Relaxed structures from a DFT study of Hf(CH3)2Cp adsorbed on Si-terminated HfSi(210) (axes b < c < a)

They can include metastable forms and reference structures, such as a clean host or a free molecule. Learned potentials proposed many of the starting structures, and made any amorphous part.

A slab (C7H11Hf25Si24), relaxed in rev-vdW-DF2 with the first 20 atoms held:
67
Lattice="11.48 0 0 -4.7718 9.3161 0 0 0 25" pbc="T T F"
Si 0.788 1.233 6
Si 4.815 4.577 6
Si -1.598 5.891 6
Si 2.429 9.235 6
Hf 9.566 1.217 6.156
Hf 3.223 2.393 6.156
Hf 7.18 5.875 6.156
Hf 0.837 7.051 6.156
Hf 6.514 2.595 6.669
Hf 0.172 3.771 6.669
Hf 4.129 7.253 6.669
Hf -2.214 8.428 6.669
Si 4.923 0.411 6.825
Si 8.95 3.754 6.825
Si 2.537 5.069 6.825
Si 6.564 8.412 6.825
Si 2.329 3.303 8.543
Si 7.395 4.618 8.543
Si -0.057 7.961 8.543
Si 5.009 9.276 8.543
Hf 0.739 1.108 8.748
Hf 4.681 4.629 8.733
Hf -1.644 5.762 8.749
Hf 2.299 9.259 8.765
Hf 4.031 1.333 9.218
Hf 1.647 6.003 9.237
Hf 6.784 7.139 9.241
Si 6.465 2.506 9.348
Hf 9.183 2.494 9.25
Si -2.315 8.413 9.336
Si 0.087 3.763 9.356
Si 4.063 7.189 9.399
Si 4.902 3.32 11.098
Hf 7.338 4.524 11.192
Hf -0.154 7.977 11.166
Hf 4.97 9.193 11.199
Si -0.17 2.072 11.313
Hf 2.226 3.336 11.322
Si -2.556 6.728 11.32
Si 2.561 8.001 11.387
Hf 1.55 0.056 11.593
Hf -0.822 4.748 11.616
Hf 6.701 1.278 11.679
Hf 4.355 5.848 11.76
Si 3.964 1.151 11.994
Si 1.538 5.899 12.034
Si 6.65 7.219 12.04
Si 9.043 2.549 12.05
H 1.435 3.155 13.395
Hf 4.56 3.247 13.727
H 4.076 6.554 13.823
H 7.028 0.984 14.042
C 2.307 3.073 14.112
C 4.479 5.566 14.184
C 6.337 1.659 14.582
H 2.131 2.09 14.585
H 5.408 5.835 14.704
H 7.571 3.515 14.799
H 2.042 3.854 14.852
H 4.596 0.324 15.028
H 3.723 5.303 14.952
C 6.685 2.949 15.082
C 5.117 1.262 15.205
C 5.671 3.352 15.984
C 4.7 2.309 16.06
H 5.643 4.29 16.532
H 3.802 2.314 16.673

A slab (C7H11Hf25Si24), relaxed in rev-vdW-DF2 with the first 20 atoms held:
67
Lattice="11.48 0 0 -4.7718 9.3161 0 0 0 25" pbc="T T F"
Si 0.788 1.233 6
Si 4.815 4.577 6
Si -1.598 5.891 6
Si 2.429 9.235 6
Hf 9.566 1.217 6.156
Hf 3.223 2.393 6.156
Hf 7.18 5.875 6.156
Hf 0.837 7.051 6.156
Hf 6.514 2.595 6.669
Hf 0.172 3.771 6.669
Hf 4.129 7.253 6.669
Hf -2.214 8.428 6.669
Si 4.923 0.411 6.825
Si 8.95 3.754 6.825
Si 2.537 5.069 6.825
Si 6.564 8.412 6.825
Si 2.329 3.303 8.543
Si 7.395 4.618 8.543
Si -0.057 7.961 8.543
Si 5.009 9.276 8.543
Hf 0.739 1.108 8.748
Hf 4.681 4.63 8.732
Hf -1.644 5.762 8.749
Hf 2.299 9.26 8.764
Hf 4.031 1.333 9.219
Hf 1.647 6.003 9.237
Hf 6.784 7.139 9.241
Si 6.465 2.506 9.348
Hf 9.182 2.494 9.25
Si -2.315 8.413 9.336
Si 0.087 3.764 9.356
Si 4.063 7.19 9.398
Si 4.902 3.321 11.097
Hf 7.338 4.524 11.192
Hf -0.154 7.977 11.166
Hf 4.969 9.194 11.199
Si -0.171 2.072 11.312
Hf 2.226 3.337 11.323
Si -2.556 6.728 11.321
Si 2.56 8.002 11.386
Hf 1.55 0.057 11.593
Hf -0.822 4.749 11.616
Hf 6.701 1.279 11.678
Hf 4.355 5.849 11.759
Si 3.964 1.152 11.995
Si 1.537 5.899 12.033
Si 6.65 7.22 12.04
Si 9.043 2.55 12.05
H 1.433 3.153 13.394
Hf 4.56 3.251 13.726
H 4.07 6.556 13.82
H 7.029 0.99 14.042
C 2.306 3.074 14.109
C 4.474 5.569 14.183
C 6.339 1.665 14.582
H 2.134 2.091 14.583
H 5.401 5.841 14.705
H 7.572 3.521 14.792
H 2.041 3.855 14.85
H 3.716 5.305 14.949
H 4.597 0.333 15.033
C 6.687 2.956 15.078
C 5.119 1.27 15.207
C 5.675 3.362 15.979
C 4.704 2.32 16.059
H 5.647 4.301 16.524
H 3.807 2.327 16.674

A slab (C7H11Hf25Si24), relaxed in rev-vdW-DF2 with the first 20 atoms held:
67
Lattice="11.48 0 0 -4.7718 9.3161 0 0 0 25" pbc="T T F"
Si 0.788 1.233 6
Si 4.815 4.577 6
Si -1.598 5.891 6
Si 2.429 9.235 6
Hf 9.566 1.217 6.156
Hf 3.223 2.393 6.156
Hf 7.18 5.875 6.156
Hf 0.837 7.051 6.156
Hf 6.514 2.595 6.669
Hf 0.172 3.771 6.669
Hf 4.129 7.253 6.669
Hf -2.214 8.428 6.669
Si 4.923 0.411 6.825
Si 8.95 3.754 6.825
Si 2.537 5.069 6.825
Si 6.564 8.412 6.825
Si 2.329 3.303 8.543
Si 7.395 4.618 8.543
Si -0.057 7.961 8.543
Si 5.009 9.276 8.543
Hf 4.688 4.629 8.746
Hf 2.304 9.254 8.735
Hf 0.733 1.107 8.751
Hf -1.658 5.766 8.76
Hf 4.038 1.327 9.234
Hf 9.19 2.477 9.238
Hf 1.637 6 9.234
Hf 6.788 7.149 9.241
Si 0.071 3.765 9.338
Si -2.316 8.418 9.343
Si 6.472 2.513 9.364
Si 4.063 7.184 9.375
Si 4.913 3.327 11.129
Hf 2.23 3.352 11.191
Hf -0.162 7.999 11.176
Hf 4.974 9.199 11.177
Si -0.132 2.079 11.33
Si -2.557 6.74 11.331
Si 2.549 7.988 11.338
Hf 7.324 4.499 11.367
Hf 1.576 0.073 11.617
Hf -0.803 4.739 11.61
Hf 4.324 5.867 11.649
Hf 6.724 1.251 11.73
Si 9.092 2.495 12.02
Si 1.564 5.876 12.037
Si 6.614 7.251 12.014
Si 3.952 1.225 12.057
H 8.169 4.856 13.353
H 7.041 0.412 13.738
Hf 5.384 3.285 13.713
C 7.257 4.586 13.961
H 2.182 3.627 14.111
C 6.524 1.29 14.223
H 7.011 5.53 14.464
H 3.599 5.896 14.475
C 3.089 3.721 14.708
H 7.714 3.901 14.708
H 5.748 0.786 14.823
H 7.299 1.664 14.916
C 3.854 4.912 14.876
H 3.343 1.668 15.541
C 3.683 2.7 15.485
C 4.905 4.62 15.793
C 4.807 3.254 16.159
H 5.645 5.326 16.157
H 5.469 2.725 16.842
